Relaxed surfaces of HfK2O3 (Cmcm)

Miller indices refer to the conventional cell with roughly a = 10.4 Å, b = 7.1 Å, c = 5.9 Å. A slab's termination, or an adsorbate's site, needn't be the most stable one. Unless it was free, the lattice is the bulk crystal's, which may come from another functional.

A (110) slab (4 Hf, 8 K and 12 O atoms), relaxed in r2SCAN with the first 10 atoms held:
24
Lattice="5.8047 0 0 0 6.2663 0 0 0 26.9695" pbc="T T F"
O 0 3.371 11.32
O 2.902 3.371 11.32
K 4.353 5.697 11.707
O 1.451 0.839 12.651
K 1.451 4.574 13.348
K 4.353 2.228 13.622
O 4.353 5.963 14.319
K 1.451 1.105 15.263
O 0 3.431 15.65
O 2.902 3.431 15.65
K 4.353 0.048 7.938
O 4.353 3.912 8.605
K 1.451 5.015 9.572
O 2.931 1.141 9.841
O 5.776 1.141 9.841
Hf 4.353 2.672 10.046
Hf 1.451 1.883 11.068
Hf 4.353 4.919 15.902
Hf 1.451 4.131 16.924
O 0.028 5.661 17.128
O 2.874 5.661 17.128
K 4.353 1.787 17.398
O 1.451 2.89 18.365
K 1.451 0.488 19.032

A (100) slab (4 Hf, 8 K and 12 O atoms), relaxed in r2SCAN with the first 8 atoms held:
24
Lattice="5.8047 0 0 0 7.0794 0 0 0 24.1212" pbc="T T F"
O 0 0 10.813
O 2.902 0 10.813
K 1.451 2.545 11.17
K 4.353 4.534 11.17
K 4.353 0.994 12.951
K 1.451 6.085 12.951
O 0 3.54 13.308
O 2.902 3.54 13.308
K 1.451 2.3 7.856
K 4.353 4.779 7.856
O 0 0 8.18
O 2.902 0 8.18
O 4.353 2.579 9.369
O 1.451 4.5 9.369
Hf 4.353 0.671 9.453
Hf 1.451 6.408 9.453
Hf 1.451 2.868 14.668
Hf 4.353 4.211 14.668
O 1.451 0.961 14.752
O 4.353 6.119 14.752
O 0 3.54 15.941
O 2.902 3.54 15.941
K 4.353 1.24 16.265
K 1.451 5.84 16.265

A (311) slab (8 Hf, 16 K and 24 O atoms), relaxed in r2SCAN with the first 22 atoms held:
48
Lattice="8.5417 0 0 1.011 9.0989 0 0 0 25.8843" pbc="T T F"
Hf 7.476 4.252 11.137
K 1.575 0.926 11.298
O 5.416 4.05 11.269
K 5.131 6.988 11.253
O 8.136 8.493 11.282
K 5.268 1.161 11.852
O 8.26 2.693 11.868
K 2.724 4.197 11.897
O 2.439 7.135 11.881
Hf 8.921 6.933 12.013
O 7.388 5.683 12.636
O 4.411 8.768 13.248
Hf 2.879 7.517 13.871
K 8.065 1.154 13.987
O 2.528 2.659 14.016
K 5.52 4.191 14.032
O 0.819 7.315 14.003
O 5.372 1.301 14.615
K 0.671 4.426 14.586
O 3.663 5.957 14.602
K 6.668 7.462 14.631
Hf 3.313 1.099 14.747
O 4.87 2.116 7.82
K 6.144 6.42 7.958
O 1.474 1.023 8.315
Hf 3.399 0.999 8.574
K 1.266 3.756 8.569
O 4.002 5.087 8.688
K 7.426 1.047 8.972
O 6.986 3.879 9.128
O 4.967 8.346 9.091
K 2.502 7.125 9.155
Hf 4.964 3.573 9.294
O 3.523 2.243 10.12
O 9.043 5.466 10.533
O 2.757 8.985 15.351
O 7.265 3.108 15.764
Hf 5.824 1.778 16.59
K 9.297 7.325 16.729
O 3.803 1.473 16.756
O 6.832 6.105 16.793
K 3.362 4.304 16.913
O 6.787 0.265 17.196
K 0.98 1.595 17.315
Hf 7.389 4.353 17.311
O 0.772 4.329 17.569
K 5.655 8.031 17.927
O 5.918 3.235 18.064

A (221) slab (8 Hf, 16 K and 24 O atoms), relaxed in r2SCAN with the first 20 atoms held:
48
Lattice="6.2663 0 0 2.2674 12.9962 0 0 0 27.0565" pbc="T T F"
K 3.96 10.415 11.449
O 5.103 5.492 11.549
O 2.895 2.22 11.594
Hf 4.358 3.62 12.04
Hf 3.64 6.684 12.407
O 2.895 4.812 12.899
O 5.103 8.084 12.853
K 6.305 12.885 12.998
K 7.429 9.555 13.16
O 5.427 2.918 13.435
O 2.57 12.571 13.621
K 6.836 5.935 13.897
K 1.693 2.604 14.058
O 2.895 7.405 14.203
O 5.103 10.677 14.158
Hf 4.358 8.805 14.649
Hf 3.64 11.869 15.016
O 2.836 0.273 15.462
O 2.895 9.997 15.508
K 4.038 5.074 15.607
K 6.307 1.929 7.725
O 4.663 0.176 8.576
O 2.242 2.374 8.731
K 2.947 9.024 8.904
O 5.347 9.908 8.985
Hf 6.411 11.455 9.491
Hf 3.546 1.515 9.79
O 5.121 2.721 10.261
K 6.298 7.802 10.446
K 1.192 4.149 10.507
O 7.811 10.771 10.61
O 5.243 12.596 10.596
O 2.575 7.479 11.033
K 0.554 0.664 11.259
K 5.176 1.829 15.797
O 5.423 8.01 16.024
O 6.453 4.718 16.447
O 2.755 2.893 16.461
K 6.806 11.34 16.55
K 1.7 7.688 16.61
O 2.877 12.769 16.796
Hf 2.185 0.978 17.267
Hf 1.587 4.034 17.565
O 2.651 5.581 18.072
K 5.051 6.465 18.152
O 3.488 0.119 18.325
O 1.067 2.317 18.48
K 5.69 0.564 19.331
